Relaxed point defects in TiTaTc2 (Fm-3m)

Each is one defect in a periodic cell, named by the atoms that it adds and removes. Nearby atoms may have rearranged, and its site needn't be the most stable one. Unless it was free, the lattice is the bulk crystal's, which may come from another functional.

One Ti vacancy (Ta16Tc32Ti15), relaxed in r2SCAN:
63
Lattice="-6.2654 6.2654 -6.2654 6.2654 6.2654 -6.2654 6.2654 -6.2654 -6.2654" pbc="T T T"
Ti 3.141 6.272 -15.662
Tc 1.567 4.696 -14.096
Tc 4.707 4.699 -14.118
Tc 1.568 7.854 -14.089
Ti 3.134 3.126 -12.536
Ta 6.263 3.128 -12.527
Ta 3.139 6.263 -12.533
Ta 0.024 9.41 -12.507
Tc 1.534 1.522 -10.997
Tc -1.557 1.558 -10.969
Tc 4.678 1.56 -10.963
Tc 7.836 1.567 -10.963
Tc -1.566 4.696 -10.963
Tc 1.568 4.684 -10.963
Tc 4.7 4.699 -10.96
Tc 1.565 7.84 -10.965
Tc -1.559 7.854 -10.963
Tc -1.521 10.998 -10.997
Ta 0.024 -0.023 -9.408
Ti 3.123 -0.01 -9.408
Ta 6.269 0.003 -9.392
Ta -3.132 3.133 -9.398
Ti -0.006 3.126 -9.397
Ta 3.134 3.134 -9.397
Ti 6.26 3.133 -9.39
Ti -3.132 6.272 -9.39
Ta -0.002 6.263 -9.392
Ti 3.139 6.269 -9.391
Ta -3.133 9.398 -9.397
Ti 0.011 9.409 -9.408
Tc 1.568 1.56 -7.853
Tc 1.565 -1.565 -7.839
Tc 4.691 -1.581 -7.84
Tc -1.562 1.563 -7.838
Tc 4.704 1.574 -7.827
Tc -4.732 4.733 -7.786
Tc -1.588 4.699 -7.824
Tc 1.57 4.699 -7.831
Tc 4.708 4.705 -7.822
Tc -4.704 7.823 -7.822
Tc -1.573 7.828 -7.827
Tc 1.582 7.841 -7.84
Ti 3.139 -3.138 -6.268
Ta 6.264 -3.112 -6.267
Ti -0.001 0.002 -6.27
Ta 3.139 0.003 -6.262
Ti 6.265 0.006 -6.266
Ti -3.143 3.144 -6.254
Ta 0.003 3.128 -6.268
Ti 3.141 3.133 -6.271
Ti -0.005 6.267 -6.266
Ta 3.113 6.268 -6.267
Tc -6.246 6.247 -6.246
Ta -3.143 6.242 -6.241
Tc 1.568 -1.567 -4.682
Tc -1.575 1.576 -4.683
Tc 1.567 1.567 -4.695
Tc -1.574 4.701 -4.7
Tc 1.583 4.698 -4.697
Ta -0.002 0.003 -3.153
Ta -3.164 3.165 -3.164
Ti -0.003 3.127 -3.126
Tc -1.539 1.54 -1.539

One Ta vacancy (Ta15Tc32Ti16), relaxed in r2SCAN:
63
Lattice="-6.2654 6.2654 -6.2654 6.2654 6.2654 -6.2654 6.2654 -6.2654 -6.2654" pbc="T T T"
Ti 6.27 3.134 -15.66
Ti 3.134 6.27 -15.66
Tc 1.562 1.562 -14.083
Tc 4.702 1.568 -14.091
Tc 1.568 4.702 -14.091
Tc 4.701 4.701 -14.078
Ta 3.135 0.01 -12.521
Ti 6.271 0.001 -12.53
Ta 0.01 3.135 -12.521
Ti 3.134 3.134 -12.533
Ta 6.266 3.129 -12.521
Ti 0.001 6.271 -12.53
Ta 3.129 6.266 -12.521
Tc 1.562 -1.552 -10.969
Tc 4.702 -1.561 -10.963
Tc -1.552 1.562 -10.969
Tc 7.833 1.564 -10.967
Tc -1.561 4.702 -10.963
Tc 7.811 4.702 -10.954
Tc 1.564 7.833 -10.967
Tc 4.702 7.811 -10.954
Tc 1.606 1.606 -10.925
Tc 4.687 1.586 -10.945
Tc 1.586 4.687 -10.945
Tc 4.661 4.661 -10.907
Ti 6.27 -3.13 -9.397
Ta 0.01 0.01 -9.396
Ti 3.134 -0.002 -9.397
Ta 6.266 0.01 -9.402
Ti -0.002 3.134 -9.397
Tc 3.142 3.142 -9.389
Ta 9.394 3.132 -9.399
Ti 6.228 3.16 -9.37
Ti 3.16 6.228 -9.37
Ti -3.13 6.27 -9.397
Ta 0.01 6.266 -9.402
Ta 6.252 6.252 -9.382
Ta 3.132 9.394 -9.399
Tc 4.661 1.624 -7.87
Tc 1.624 4.661 -7.87
Tc 1.568 -1.561 -7.829
Tc 4.701 -1.547 -7.829
Tc -1.561 1.568 -7.829
Tc 1.586 1.586 -7.844
Tc 7.811 1.577 -7.829
Tc -1.547 4.701 -7.829
Tc 7.825 4.7 -7.83
Tc 1.577 7.811 -7.829
Tc 4.7 7.825 -7.83
Ti 3.134 -3.13 -6.261
Ti 0.001 0.001 -6.26
Ta 3.129 0.01 -6.264
Ti -3.13 3.134 -6.261
Ta 0.01 3.129 -6.264
Ta 6.252 3.149 -6.279
Ti 3.16 3.16 -6.303
Ti 6.24 6.24 -6.291
Ta 3.149 6.252 -6.279
Tc 1.564 1.564 -4.698
Tc 4.702 1.577 -4.719
Tc 1.577 4.702 -4.719
Tc 4.7 4.7 -4.706
Ta 3.132 3.132 -3.137

One Tc vacancy (Ta16Tc31Ti16), relaxed in r2SCAN:
63
Lattice="-6.2654 6.2654 -6.2654 6.2654 6.2654 -6.2654 6.2654 -6.2654 -6.2654" pbc="T T T"
Tc 4.708 4.708 -17.23
Ta 3.136 3.136 -15.663
Ti 6.264 3.137 -15.662
Ti 3.137 6.264 -15.662
Tc 1.566 1.566 -14.092
Tc 4.69 1.566 -14.088
Tc 1.566 4.69 -14.088
Tc 4.704 4.704 -14.102
Ti 0.018 0.018 -12.513
Ta 3.112 0.021 -12.51
Ta 0.021 3.112 -12.51
Ti 3.115 3.115 -12.513
Ta 6.265 3.136 -12.535
Ta 3.136 6.265 -12.535
Ti 6.264 6.264 -12.535
Tc 1.566 -1.562 -10.964
Tc 4.69 -1.557 -10.964
Tc -1.562 1.566 -10.964
Tc 4.694 1.566 -10.964
Tc 7.832 1.566 -10.964
Tc -1.557 4.69 -10.964
Tc 1.566 4.694 -10.964
Tc 4.69 4.69 -10.964
Tc 1.566 7.832 -10.964
Ta 3.136 -3.132 -9.394
Ti 6.264 -3.131 -9.394
Ta 0.021 0.021 -9.419
Ti 3.115 0.018 -9.416
Ta 6.265 -0.004 -9.394
Ta -3.132 3.136 -9.394
Ti 0.018 3.115 -9.416
Ta 3.112 3.112 -9.419
Ti 6.261 3.134 -9.397
Ti -3.131 6.264 -9.394
Ta -0.004 6.265 -9.394
Ti 3.134 6.261 -9.397
Ta 6.262 6.262 -9.398
Tc 4.708 -4.699 -7.823
Tc 1.566 -1.557 -7.841
Tc 4.704 -1.571 -7.827
Tc -1.557 1.566 -7.841
Tc 1.566 1.566 -7.837
Tc 4.69 1.566 -7.841
Tc 7.832 1.566 -7.832
Tc -4.699 4.708 -7.823
Tc -1.571 4.704 -7.827
Tc 1.566 4.69 -7.841
Tc 4.694 4.694 -7.836
Tc 1.566 7.832 -7.832
Ti 3.137 -3.131 -6.267
Ta 3.136 -0.004 -6.266
Ti 6.264 -0.004 -6.267
Ti -3.131 3.137 -6.267
Ta -0.004 3.136 -6.266
Ti 3.134 3.134 -6.269
Ta 6.262 3.133 -6.269
Ti -0.004 6.264 -6.267
Ta 3.133 6.262 -6.269
Tc 1.566 -1.566 -4.699
Tc -1.566 1.566 -4.699
Tc 1.566 1.566 -4.699
Tc 4.699 1.566 -4.699
Tc 1.566 4.699 -4.699
